Relaxed structures from a DFT study of B on Si's site at the Si core of the basal 30° Shockley partial in SiC (P63mc)

They can include metastable forms and reference structures, such as a clean host or a free molecule. Learned potentials proposed many of the starting structures, and made any amorphous part.

The defect in the perfect supercell (BC448Si447, charge -1), relaxed in r2SCAN:
896
Lattice="18.6574 -20.1532 -1.5388 18.6574 20.1532 1.5388 0 0 12.3107" pbc="T T T"
Si 17.775 -17.649 0
C 17.77 -15.746 0
Si 15.995 -15.122 0
Si 21.321 -15.123 0
C 15.993 -13.23 0
C 21.322 -13.23 0
Si 14.217 -12.599 0
Si 19.546 -12.6 0
Si 24.875 -12.599 0
C 14.215 -10.703 0
C 19.546 -10.703 0
C 24.877 -10.703 0
Si 10.66 -10.078 0
Si 15.992 -10.08 0
Si 21.323 -10.08 0
Si 26.654 -10.079 0
C 10.66 -8.189 0
C 15.992 -8.19 0
C 21.323 -8.19 0
C 26.654 -8.189 0
Si 7.103 -7.554 0.001
Si 12.437 -7.558 0
Si 17.769 -7.559 0
Si 23.1 -7.559 0
Si 28.432 -7.558 0
C 7.102 -5.661 0.001
C 12.437 -5.663 0
C 17.768 -5.664 0
C 23.1 -5.663 0
C 28.431 -5.663 0
Si 5.319 -5.032 0.004
Si 10.658 -5.039 0
Si 15.991 -5.04 0
Si 21.323 -5.04 0
Si 26.656 -5.04 0
Si 31.99 -5.038 0.001
C 10.658 -3.151 0
C 15.991 -3.151 0
C 21.323 -3.151 0
C 26.655 -3.151 0
C 31.988 -3.151 0.001
C 5.31 -3.148 0.006
Si 3.506 -2.523 0.027
Si 8.877 -2.52 0.001
Si 14.213 -2.52 0
Si 19.546 -2.52 0
Si 24.879 -2.52 0
Si 30.214 -2.52 0
C 3.55 -0.627 -0.001
C 8.882 -0.625 0
C 14.214 -0.625 0
C 19.546 -0.625 0
C 24.877 -0.625 0
C 30.209 -0.625 0
C 35.54 -0.627 0.003
Si 5.319 -0.008 0.001
Si 10.657 -0.002 0
Si 15.991 -0.001 0
Si 21.323 -0.001 0
Si 26.656 -0.002 0
Si 31.99 -0.004 0.001
C 18.661 -18.285 1.533
Si 20.432 -17.648 1.535
C 15.104 -15.742 1.539
C 20.434 -15.746 1.538
Si 18.658 -15.124 1.538
C 13.327 -13.228 1.539
C 18.658 -13.231 1.539
C 23.987 -13.23 1.538
Si 16.882 -12.6 1.539
Si 22.21 -12.6 1.538
C 11.55 -10.702 1.539
C 16.881 -10.703 1.539
C 22.211 -10.703 1.539
Si 13.327 -10.079 1.539
Si 18.658 -10.08 1.539
Si 23.988 -10.079 1.539
C 7.994 -8.188 1.539
C 13.326 -8.19 1.539
C 18.657 -8.19 1.539
C 23.988 -8.19 1.539
C 29.319 -8.189 1.539
Si 9.77 -7.557 1.539
Si 15.103 -7.559 1.539
Si 20.434 -7.559 1.539
Si 25.766 -7.559 1.539
C 9.77 -5.663 1.539
C 15.103 -5.664 1.539
C 20.434 -5.664 1.539
C 25.766 -5.663 1.539
C 31.097 -5.663 1.539
Si 7.989 -5.037 1.539
Si 13.325 -5.04 1.539
Si 18.657 -5.04 1.539
Si 23.989 -5.04 1.539
Si 29.323 -5.039 1.539
C 13.325 -3.151 1.539
C 18.657 -3.151 1.539
C 23.989 -3.151 1.539
C 29.321 -3.151 1.539
C 7.989 -3.15 1.539
Si 6.203 -2.521 1.539
Si 11.546 -2.52 1.539
Si 16.88 -2.52 1.539
Si 22.212 -2.52 1.539
Si 27.546 -2.52 1.539
Si 32.885 -2.521 1.539
C 0.889 -0.74 1.539
C 6.215 -0.626 1.539
C 11.548 -0.625 1.539
C 16.88 -0.625 1.539
C 22.212 -0.625 1.539
C 27.543 -0.625 1.539
C 32.875 -0.625 1.539
Si 2.631 -0.044 1.539
Si 7.989 -0.004 1.539
Si 13.324 -0.001 1.539
Si 18.657 -0.001 1.539
Si 23.989 -0.001 1.539
Si 29.322 -0.002 1.539
Si 34.658 -0.007 1.539
C 2.658 1.868 1.539
C 7.994 1.886 1.539
C 13.326 1.887 1.539
C 18.657 1.888 1.539
C 23.988 1.888 1.539
C 29.32 1.887 1.539
C 34.65 1.886 1.539
Si 4.432 2.504 1.539
Si 9.769 2.517 1.539
Si 15.102 2.519 1.539
Si 20.434 2.52 1.539
Si 25.766 2.519 1.539
Si 31.099 2.517 1.539
C 4.439 4.406 1.539
C 9.772 4.413 1.539
C 15.103 4.414 1.539
C 20.434 4.414 1.539
C 25.765 4.413 1.539
C 31.096 4.413 1.539
Si 7.994 5.035 1.539
Si 13.326 5.038 1.539
Si 18.657 5.039 1.539
Si 23.988 5.039 1.539
Si 29.32 5.036 1.539
C 7.996 6.925 1.539
C 13.327 6.926 1.539
C 18.657 6.927 1.539
C 23.988 6.926 1.539
C 29.319 6.926 1.539
Si 11.55 7.557 1.539
Si 16.881 7.56 1.539
Si 22.211 7.56 1.539
Si 27.542 7.558 1.539
C 11.55 9.452 1.539
C 16.881 9.453 1.539
C 22.21 9.453 1.539
C 27.541 9.452 1.539
Si 13.328 10.078 1.539
Si 18.658 10.082 1.539
Si 23.986 10.081 1.54
C 13.328 11.965 1.539
C 18.658 11.966 1.54
C 23.985 11.968 1.541
Si 15.107 12.6 1.54
Si 20.433 12.607 1.541
C 15.106 14.491 1.54
C 20.434 14.493 1.54
Si 18.671 15.163 1.56
C 18.714 17.043 1.635
Si 16.928 17.631 1.563
Si 18.676 20.108 1.568
Si 17.775 -17.65 3.071
C 17.771 -15.747 3.076
Si 15.995 -15.122 3.077
Si 21.321 -15.122 3.076
C 15.993 -13.23 3.078
C 21.322 -13.23 3.077
Si 14.217 -12.599 3.078
Si 19.546 -12.6 3.077
Si 24.875 -12.599 3.077
C 14.215 -10.703 3.078
C 19.546 -10.703 3.078
C 24.876 -10.703 3.077
Si 10.66 -10.078 3.078
Si 15.992 -10.08 3.078
Si 21.323 -10.08 3.078
Si 26.654 -10.079 3.078
C 10.66 -8.189 3.078
C 15.992 -8.19 3.078
C 21.323 -8.19 3.078
C 26.654 -8.189 3.078
Si 7.103 -7.554 3.077
Si 12.437 -7.558 3.078
Si 17.769 -7.559 3.078
Si 23.1 -7.559 3.078
Si 28.432 -7.558 3.078
C 7.102 -5.661 3.077
C 12.437 -5.663 3.078
C 17.768 -5.664 3.078
C 23.1 -5.663 3.078
C 28.431 -5.663 3.078
Si 5.319 -5.032 3.074
Si 10.658 -5.039 3.078
Si 15.991 -5.04 3.078
Si 21.323 -5.04 3.078
Si 26.656 -5.04 3.078
Si 31.99 -5.038 3.077
C 10.658 -3.151 3.078
C 15.991 -3.151 3.078
C 21.323 -3.151 3.078
C 26.655 -3.151 3.078
C 31.988 -3.151 3.077
C 5.31 -3.148 3.071
Si 3.506 -2.523 3.051
Si 8.877 -2.52 3.077
Si 14.213 -2.52 3.078
Si 19.546 -2.52 3.078
Si 24.879 -2.52 3.078
Si 30.214 -2.52 3.078
C 3.55 -0.627 3.079
C 8.882 -0.625 3.077
C 14.214 -0.625 3.078
C 19.546 -0.625 3.078
C 24.877 -0.625 3.078
C 30.209 -0.625 3.078
C 35.54 -0.627 3.075
Si 5.319 -0.008 3.076
Si 10.657 -0.002 3.078
Si 15.991 -0.001 3.078
Si 21.323 -0.001 3.078
Si 26.656 -0.002 3.078
Si 31.99 -0.004 3.077
C 5.328 1.884 3.078
C 10.66 1.887 3.078
C 15.992 1.888 3.078
C 21.323 1.888 3.078
C 26.654 1.887 3.078
C 31.985 1.887 3.078
Si 7.102 2.515 3.077
Si 12.436 2.519 3.078
Si 17.768 2.52 3.078
Si 23.1 2.519 3.078
Si 28.433 2.518 3.078
Si 33.765 2.514 3.077
C 7.106 4.412 3.078
C 12.438 4.413 3.078
C 17.769 4.414 3.078
C 23.1 4.414 3.078
C 28.431 4.413 3.078
Si 5.327 5.032 3.077
Si 10.66 5.037 3.078
Si 15.992 5.039 3.078
Si 21.323 5.039 3.078
Si 26.654 5.037 3.078
Si 31.986 5.035 3.078
C 10.661 6.926 3.078
C 15.992 6.927 3.078
C 21.323 6.927 3.078
C 26.653 6.926 3.078
Si 8.884 7.556 3.078
Si 14.216 7.559 3.078
Si 19.546 7.561 3.078
Si 24.876 7.559 3.078
Si 30.208 7.556 3.078
C 8.885 9.451 3.078
C 14.216 9.453 3.078
C 19.546 9.453 3.078
C 24.876 9.453 3.078
Si 10.662 10.076 3.078
Si 15.994 10.081 3.078
Si 21.322 10.082 3.078
Si 26.652 10.078 3.078
C 15.994 11.966 3.078
C 21.32 11.966 3.078
Si 12.441 12.597 3.078
Si 17.773 12.607 3.078
Si 23.09 12.61 3.078
C 17.772 14.493 3.078
C 23.084 14.504 3.078
Si 16.001 15.12 3.078
Si 21.296 15.162 3.078
C 15.995 17.002 3.078
C 21.209 17.044 3.078
B 19.546 17.63 3.078
C 18.715 17.044 4.52
C 18.659 -18.269 4.616
Si 20.434 -17.64 4.615
C 15.105 -15.742 4.616
C 20.434 -15.742 4.617
Si 18.657 -15.123 4.615
C 13.327 -13.228 4.617
C 18.657 -13.23 4.616
C 23.988 -13.228 4.616
Si 16.881 -12.6 4.616
Si 22.21 -12.599 4.616
C 11.55 -10.702 4.616
C 16.881 -10.703 4.617
C 22.211 -10.703 4.616
Si 13.327 -10.079 4.617
Si 18.657 -10.08 4.617
Si 23.988 -10.079 4.616
C 7.994 -8.188 4.616
C 13.326 -8.19 4.617
C 18.657 -8.19 4.617
C 23.988 -8.19 4.617
C 29.32 -8.189 4.617
Si 9.77 -7.557 4.616
Si 15.103 -7.559 4.617
Si 20.434 -7.559 4.617
Si 25.766 -7.558 4.617
C 9.77 -5.663 4.616
C 15.103 -5.663 4.617
C 20.434 -5.664 4.617
C 25.766 -5.663 4.617
C 31.098 -5.663 4.617
Si 7.99 -5.038 4.615
Si 13.324 -5.04 4.617
Si 18.657 -5.04 4.617
Si 23.989 -5.04 4.617
Si 29.323 -5.039 4.617
C 7.988 -3.15 4.614
C 13.325 -3.151 4.617
C 18.657 -3.151 4.617
C 23.989 -3.151 4.617
C 29.322 -3.151 4.617
Si 6.203 -2.521 4.61
Si 11.546 -2.52 4.616
Si 16.879 -2.52 4.617
Si 22.212 -2.52 4.617
Si 27.546 -2.52 4.617
Si 32.889 -2.52 4.61
C 0.89 -0.627 4.615
C 6.216 -0.626 4.615
C 11.548 -0.625 4.617
C 16.88 -0.625 4.617
C 22.212 -0.625 4.617
C 27.543 -0.625 4.617
C 32.876 -0.626 4.616
Si 2.662 -0.008 4.612
Si 7.99 -0.004 4.616
Si 13.324 -0.001 4.617
Si 18.657 -0.001 4.617
Si 23.989 -0.001 4.617
Si 29.323 -0.002 4.617
Si 34.659 -0.008 4.61
C 2.665 1.885 4.617
C 7.994 1.886 4.616
C 13.326 1.887 4.617
C 18.657 1.888 4.617
C 23.988 1.888 4.617
C 29.32 1.887 4.617
C 34.651 1.884 4.615
Si 4.439 2.514 4.616
Si 9.77 2.517 4.616
Si 15.102 2.519 4.617
Si 20.434 2.52 4.617
Si 25.766 2.519 4.617
Si 31.099 2.516 4.617
C 4.442 4.411 4.617
C 9.772 4.413 4.617
C 15.103 4.414 4.617
C 20.434 4.414 4.617
C 25.765 4.413 4.617
C 31.096 4.412 4.617
Si 7.994 5.035 4.616
Si 13.326 5.038 4.617
Si 18.657 5.039 4.617
Si 23.988 5.039 4.617
Si 29.32 5.036 4.617
C 7.996 6.925 4.616
C 13.327 6.926 4.617
C 18.657 6.927 4.617
C 23.988 6.926 4.616
C 29.319 6.926 4.617
Si 11.55 7.558 4.617
Si 16.881 7.56 4.617
Si 22.211 7.56 4.616
Si 27.542 7.557 4.617
C 11.55 9.452 4.617
C 16.881 9.453 4.617
C 22.21 9.453 4.616
C 27.541 9.452 4.616
Si 13.328 10.078 4.617
Si 18.658 10.082 4.616
Si 23.986 10.081 4.615
C 13.328 11.965 4.617
C 18.658 11.966 4.615
C 23.985 11.968 4.615
Si 15.107 12.6 4.616
Si 20.433 12.607 4.614
C 15.106 14.491 4.616
C 20.434 14.493 4.615
Si 18.671 15.162 4.595
Si 16.929 17.631 4.592
Si 18.676 20.109 4.588
Si 0.005 -0.009 6.15
Si 17.774 12.611 6.149
C 17.778 14.505 6.144
C 16.01 17.006 6.143
Si 19.544 17.63 6.107
Si 17.772 -17.641 6.155
C 17.77 -15.743 6.155
Si 15.994 -15.12 6.155
Si 21.321 -15.12 6.155
C 15.992 -13.229 6.155
C 21.323 -13.229 6.155
Si 14.216 -12.599 6.155
Si 19.545 -12.601 6.155
Si 24.876 -12.598 6.155
C 14.215 -10.702 6.155
C 19.546 -10.703 6.155
C 24.877 -10.702 6.155
Si 10.66 -10.078 6.155
Si 15.992 -10.08 6.155
Si 21.323 -10.08 6.155
Si 26.654 -10.078 6.155
C 10.66 -8.189 6.155
C 15.992 -8.19 6.155
C 21.323 -8.19 6.155
C 26.654 -8.189 6.155
Si 7.105 -7.556 6.155
Si 12.437 -7.558 6.155
Si 17.769 -7.559 6.155
Si 23.1 -7.559 6.155
Si 28.432 -7.557 6.155
C 7.106 -5.663 6.155
C 12.437 -5.663 6.155
C 17.768 -5.664 6.155
C 23.1 -5.664 6.155
C 28.432 -5.663 6.156
Si 5.326 -5.038 6.154
Si 10.658 -5.039 6.155
Si 15.991 -5.04 6.155
Si 21.323 -5.04 6.155
Si 26.656 -5.04 6.155
Si 31.991 -5.038 6.154
C 5.327 -3.151 6.155
C 10.658 -3.151 6.155
C 15.991 -3.151 6.155
C 21.323 -3.151 6.155
C 26.655 -3.151 6.156
C 31.992 -3.15 6.153
Si 3.546 -2.521 6.15
Si 8.877 -2.52 6.154
Si 14.213 -2.52 6.155
Si 19.546 -2.52 6.155
Si 24.879 -2.52 6.156
Si 30.216 -2.52 6.154
C 3.553 -0.626 6.155
C 8.882 -0.625 6.155
C 14.214 -0.625 6.155
C 19.546 -0.625 6.155
C 24.878 -0.625 6.155
C 30.21 -0.625 6.155
C 35.54 -0.626 6.154
Si 5.326 -0.004 6.154
Si 10.657 -0.002 6.155
Si 15.991 -0.001 6.155
Si 21.323 -0.001 6.155
Si 26.656 -0.002 6.155
Si 31.99 -0.004 6.154
C 5.33 1.886 6.155
C 10.66 1.887 6.155
C 15.992 1.888 6.155
C 21.323 1.888 6.155
C 26.654 1.887 6.155
C 31.986 1.886 6.155
Si 7.104 2.516 6.155
Si 12.436 2.518 6.155
Si 17.768 2.52 6.155
Si 23.1 2.519 6.155
Si 28.433 2.518 6.155
Si 33.766 2.514 6.154
C 7.107 4.412 6.155
C 12.438 4.413 6.155
C 17.769 4.414 6.155
C 23.1 4.414 6.155
C 28.431 4.413 6.155
Si 5.329 5.034 6.155
Si 10.66 5.037 6.155
Si 15.992 5.039 6.155
Si 21.323 5.039 6.155
Si 26.654 5.037 6.155
Si 31.987 5.034 6.155
C 10.661 6.926 6.155
C 15.992 6.927 6.155
C 21.323 6.927 6.155
C 26.653 6.926 6.155
Si 8.884 7.556 6.155
Si 14.216 7.559 6.155
Si 19.546 7.561 6.155
Si 24.876 7.559 6.155
Si 30.208 7.556 6.155
C 8.885 9.451 6.155
C 14.217 9.453 6.155
C 19.546 9.453 6.155
C 24.876 9.453 6.155
Si 10.662 10.076 6.155
Si 15.995 10.082 6.155
Si 21.322 10.081 6.155
Si 26.652 10.077 6.155
C 15.996 11.969 6.154
C 21.322 11.966 6.154
Si 12.441 12.597 6.155
Si 23.097 12.6 6.155
C 23.098 14.491 6.155
Si 16.003 15.121 6.151
Si 21.318 15.12 6.151
C 21.322 17.002 6.155
C 18.659 -18.269 7.695
Si 20.434 -17.64 7.696
C 15.105 -15.742 7.694
C 20.434 -15.742 7.694
Si 18.657 -15.123 7.696
C 13.327 -13.228 7.694
C 18.657 -13.23 7.695
C 23.988 -13.228 7.694
Si 16.881 -12.6 7.694
Si 22.21 -12.599 7.694
C 11.55 -10.702 7.694
C 16.881 -10.703 7.694
C 22.211 -10.703 7.694
Si 13.326 -10.079 7.694
Si 18.657 -10.08 7.694
Si 23.988 -10.079 7.694
C 7.995 -8.189 7.694
C 13.326 -8.189 7.694
C 18.657 -8.19 7.694
C 23.988 -8.19 7.694
C 29.32 -8.188 7.694
Si 9.771 -7.557 7.694
Si 15.103 -7.559 7.694
Si 20.434 -7.559 7.694
Si 25.766 -7.558 7.694
C 9.771 -5.663 7.694
C 15.103 -5.663 7.694
C 20.434 -5.664 7.694
C 25.766 -5.663 7.694
C 31.1 -5.662 7.694
Si 7.992 -5.039 7.694
Si 13.324 -5.04 7.694
Si 18.657 -5.04 7.694
Si 23.989 -5.04 7.694
Si 29.324 -5.039 7.694
C 7.993 -3.151 7.694
C 13.324 -3.151 7.694
C 18.657 -3.151 7.694
C 23.989 -3.151 7.694
C 29.324 -3.151 7.694
Si 6.212 -2.521 7.694
Si 11.545 -2.52 7.694
Si 16.879 -2.52 7.694
Si 22.212 -2.52 7.694
Si 27.547 -2.52 7.694
Si 32.882 -2.52 7.694
C 0.889 -0.626 7.694
C 6.217 -0.625 7.694
C 11.548 -0.625 7.694
C 16.88 -0.625 7.694
C 22.212 -0.625 7.694
C 27.544 -0.625 7.694
C 32.876 -0.625 7.694
Si 2.664 -0.006 7.694
Si 7.992 -0.003 7.694
Si 13.324 -0.001 7.694
Si 18.657 -0.001 7.694
Si 23.989 -0.001 7.694
Si 29.323 -0.003 7.694
Si 34.656 -0.005 7.694
C 2.665 1.886 7.694
C 7.995 1.887 7.694
C 13.326 1.887 7.694
C 18.657 1.888 7.694
C 23.988 1.888 7.694
C 29.32 1.887 7.694
C 34.651 1.885 7.694
Si 4.44 2.515 7.694
Si 9.77 2.517 7.694
Si 15.102 2.519 7.694
Si 20.434 2.52 7.694
Si 25.766 2.519 7.694
Si 31.1 2.516 7.694
C 4.442 4.412 7.694
C 9.772 4.413 7.694
C 15.103 4.414 7.694
C 20.434 4.414 7.694
C 25.765 4.413 7.694
C 31.097 4.412 7.694
Si 7.994 5.035 7.694
Si 13.326 5.038 7.694
Si 18.657 5.04 7.694
Si 23.989 5.039 7.694
Si 29.321 5.036 7.694
C 7.996 6.925 7.694
C 13.327 6.926 7.694
C 18.657 6.927 7.694
C 23.988 6.926 7.694
C 29.319 6.925 7.694
Si 11.55 7.558 7.694
Si 16.881 7.56 7.694
Si 22.211 7.56 7.694
Si 27.542 7.557 7.694
C 11.551 9.452 7.694
C 16.881 9.454 7.694
C 22.21 9.453 7.694
C 27.541 9.452 7.694
Si 13.329 10.078 7.694
Si 18.657 10.082 7.693
Si 23.987 10.078 7.694
C 13.329 11.966 7.694
C 18.657 11.969 7.692
C 23.987 11.965 7.694
Si 15.108 12.6 7.693
Si 20.434 12.601 7.693
C 15.109 14.493 7.692
C 20.435 14.491 7.694
Si 18.659 15.122 7.688
C 18.663 17.006 7.681
Si 16.89 17.632 7.688
Si 17.775 -17.65 9.24
C 17.771 -15.747 9.235
Si 15.995 -15.122 9.234
Si 21.321 -15.122 9.234
C 15.993 -13.23 9.233
C 21.322 -13.23 9.233
Si 14.217 -12.599 9.233
Si 19.546 -12.6 9.233
Si 24.875 -12.599 9.233
C 14.215 -10.703 9.233
C 19.546 -10.703 9.233
C 24.877 -10.702 9.233
Si 10.66 -10.078 9.233
Si 15.992 -10.08 9.233
Si 21.323 -10.08 9.233
Si 26.654 -10.078 9.233
C 10.66 -8.189 9.233
C 15.992 -8.19 9.233
C 21.323 -8.19 9.233
C 26.654 -8.189 9.233
Si 7.105 -7.556 9.233
Si 12.437 -7.558 9.233
Si 17.769 -7.559 9.233
Si 23.1 -7.559 9.233
Si 28.432 -7.557 9.233
C 7.106 -5.663 9.233
C 12.437 -5.663 9.233
C 17.768 -5.664 9.233
C 23.1 -5.664 9.233
C 28.432 -5.663 9.233
Si 5.326 -5.038 9.234
Si 10.658 -5.039 9.234
Si 15.991 -5.04 9.233
Si 21.323 -5.04 9.233
Si 26.656 -5.04 9.233
Si 31.991 -5.038 9.234
C 5.327 -3.151 9.233
C 10.658 -3.151 9.234
C 15.991 -3.151 9.233
C 21.323 -3.151 9.233
C 26.655 -3.151 9.233
C 31.992 -3.15 9.236
Si 3.546 -2.521 9.238
Si 8.877 -2.52 9.235
Si 14.213 -2.52 9.233
Si 19.546 -2.52 9.233
Si 24.879 -2.52 9.233
Si 30.216 -2.52 9.234
C 3.553 -0.626 9.233
C 8.882 -0.625 9.234
C 14.214 -0.625 9.233
C 19.546 -0.625 9.233
C 24.878 -0.625 9.233
C 30.21 -0.625 9.233
C 35.54 -0.626 9.234
Si 0.005 -0.009 9.239
Si 5.326 -0.004 9.234
Si 10.657 -0.002 9.233
Si 15.991 -0.001 9.233
Si 21.323 -0.001 9.233
Si 26.656 -0.002 9.233
Si 31.99 -0.004 9.234
C 5.33 1.886 9.233
C 10.66 1.887 9.233
C 15.992 1.888 9.233
C 21.323 1.888 9.233
C 26.654 1.887 9.233
C 31.986 1.886 9.233
Si 7.104 2.516 9.233
Si 12.436 2.519 9.233
Si 17.768 2.52 9.233
Si 23.1 2.519 9.233
Si 28.433 2.518 9.233
Si 33.766 2.514 9.234
C 7.107 4.412 9.233
C 12.438 4.413 9.233
C 17.769 4.414 9.233
C 23.1 4.414 9.233
C 28.431 4.413 9.233
Si 5.329 5.034 9.233
Si 10.66 5.037 9.233
Si 15.992 5.039 9.233
Si 21.323 5.039 9.233
Si 26.654 5.037 9.233
Si 31.987 5.034 9.233
C 10.661 6.926 9.233
C 15.992 6.927 9.233
C 21.322 6.927 9.233
C 26.654 6.926 9.233
Si 8.884 7.556 9.233
Si 14.216 7.559 9.233
Si 19.545 7.561 9.233
Si 24.876 7.559 9.233
Si 30.208 7.556 9.233
C 8.885 9.451 9.233
C 14.216 9.453 9.233
C 19.545 9.455 9.233
C 24.876 9.452 9.233
Si 10.663 10.076 9.233
Si 15.994 10.08 9.233
Si 21.322 10.08 9.233
Si 26.652 10.077 9.233
C 15.994 11.967 9.233
C 21.322 11.965 9.233
Si 12.442 12.597 9.233
Si 17.772 12.603 9.233
Si 23.098 12.598 9.233
C 17.773 14.495 9.233
C 23.099 14.49 9.233
Si 15.998 15.118 9.233
Si 21.32 15.117 9.233
C 15.999 17.005 9.233
C 21.323 17.003 9.233
Si 19.545 17.632 9.233
C 18.661 -18.285 10.778
Si 20.432 -17.648 10.776
C 15.104 -15.742 10.772
C 20.434 -15.746 10.772
Si 18.658 -15.124 10.773
C 13.327 -13.228 10.772
C 18.658 -13.231 10.772
C 23.987 -13.23 10.772
Si 16.882 -12.6 10.772
Si 22.21 -12.6 10.772
C 11.55 -10.702 10.772
C 16.881 -10.703 10.772
C 22.211 -10.703 10.772
Si 13.327 -10.079 10.772
Si 18.658 -10.08 10.772
Si 23.988 -10.079 10.772
C 7.994 -8.188 10.773
C 13.326 -8.19 10.772
C 18.657 -8.19 10.772
C 23.988 -8.19 10.772
C 29.32 -8.189 10.772
Si 9.77 -7.557 10.772
Si 15.103 -7.559 10.772
Si 20.434 -7.559 10.772
Si 25.766 -7.558 10.772
C 9.77 -5.663 10.772
C 15.103 -5.663 10.772
C 20.434 -5.664 10.772
C 25.766 -5.663 10.772
C 31.098 -5.663 10.772
Si 7.99 -5.038 10.774
Si 13.325 -5.04 10.772
Si 18.657 -5.04 10.772
Si 23.989 -5.04 10.772
Si 29.323 -5.039 10.772
C 7.988 -3.15 10.774
C 13.325 -3.151 10.772
C 18.657 -3.151 10.772
C 23.989 -3.151 10.772
C 29.322 -3.151 10.772
Si 6.203 -2.521 10.779
Si 11.546 -2.52 10.772
Si 16.879 -2.52 10.772
Si 22.212 -2.52 10.772
Si 27.546 -2.52 10.772
Si 32.889 -2.52 10.778
C 0.89 -0.627 10.773
C 6.216 -0.626 10.773
C 11.548 -0.625 10.772
C 16.88 -0.625 10.772
C 22.212 -0.625 10.772
C 27.543 -0.625 10.772
C 32.876 -0.625 10.773
Si 2.662 -0.008 10.776
Si 7.99 -0.004 10.773
Si 13.324 -0.001 10.772
Si 18.657 -0.001 10.772
Si 23.989 -0.001 10.772
Si 29.323 -0.002 10.772
Si 34.659 -0.008 10.778
C 2.665 1.885 10.772
C 7.994 1.886 10.772
C 13.326 1.887 10.772
C 18.657 1.888 10.772
C 23.988 1.888 10.772
C 29.32 1.887 10.772
C 34.651 1.884 10.773
Si 4.439 2.514 10.773
Si 9.77 2.517 10.772
Si 15.102 2.519 10.772
Si 20.434 2.52 10.772
Si 25.766 2.519 10.772
Si 31.099 2.516 10.772
C 4.442 4.411 10.772
C 9.772 4.413 10.772
C 15.103 4.414 10.772
C 20.434 4.414 10.772
C 25.765 4.413 10.772
C 31.096 4.412 10.772
Si 7.994 5.035 10.772
Si 13.326 5.038 10.772
Si 18.657 5.04 10.772
Si 23.989 5.039 10.772
Si 29.32 5.036 10.772
C 7.996 6.925 10.772
C 13.327 6.926 10.772
C 18.657 6.927 10.772
C 23.988 6.926 10.772
C 29.319 6.926 10.772
Si 11.55 7.558 10.772
Si 16.881 7.56 10.772
Si 22.211 7.56 10.772
Si 27.542 7.557 10.772
C 11.551 9.452 10.772
C 16.881 9.454 10.772
C 22.21 9.453 10.772
C 27.541 9.452 10.772
Si 13.329 10.078 10.772
Si 18.657 10.082 10.773
Si 23.987 10.078 10.772
C 13.329 11.966 10.772
C 18.657 11.969 10.774
C 23.987 11.965 10.772
Si 15.108 12.6 10.773
Si 20.434 12.601 10.773
C 15.109 14.493 10.774
C 20.435 14.491 10.772
Si 18.659 15.122 10.778
C 18.663 17.006 10.785
Si 16.89 17.632 10.779
C 5.328 1.884 12.311
C 10.66 1.887 12.311
C 15.992 1.888 12.311
C 21.323 1.888 12.311
C 26.654 1.887 12.311
C 31.985 1.887 12.311
Si 7.102 2.515 12.311
Si 12.436 2.518 12.311
Si 17.768 2.52 12.311
Si 23.1 2.519 12.311
Si 28.433 2.518 12.311
Si 33.765 2.514 12.312
C 7.106 4.412 12.311
C 12.438 4.413 12.311
C 17.769 4.414 12.311
C 23.1 4.414 12.311
C 28.431 4.413 12.311
Si 5.327 5.032 12.312
Si 10.66 5.037 12.311
Si 15.992 5.039 12.311
Si 21.323 5.039 12.311
Si 26.654 5.037 12.311
Si 31.986 5.035 12.311
C 10.661 6.926 12.311
C 15.992 6.927 12.311
C 21.323 6.927 12.311
C 26.653 6.926 12.311
Si 8.884 7.556 12.311
Si 14.216 7.559 12.311
Si 19.546 7.561 12.311
Si 24.876 7.559 12.311
Si 30.208 7.556 12.311
C 8.885 9.451 12.311
C 14.217 9.453 12.311
C 19.546 9.453 12.311
C 24.875 9.453 12.312
Si 10.662 10.076 12.311
Si 15.995 10.082 12.311
Si 21.322 10.081 12.311
Si 26.652 10.077 12.311
C 15.996 11.969 12.312
C 21.322 11.966 12.312
Si 12.441 12.597 12.311
Si 17.774 12.611 12.317
Si 23.097 12.6 12.311
C 17.778 14.505 12.322
C 23.098 14.491 12.311
Si 16.003 15.121 12.316
Si 21.318 15.12 12.315
C 16.01 17.006 12.323
C 21.322 17.002 12.311
Si 19.544 17.63 12.359
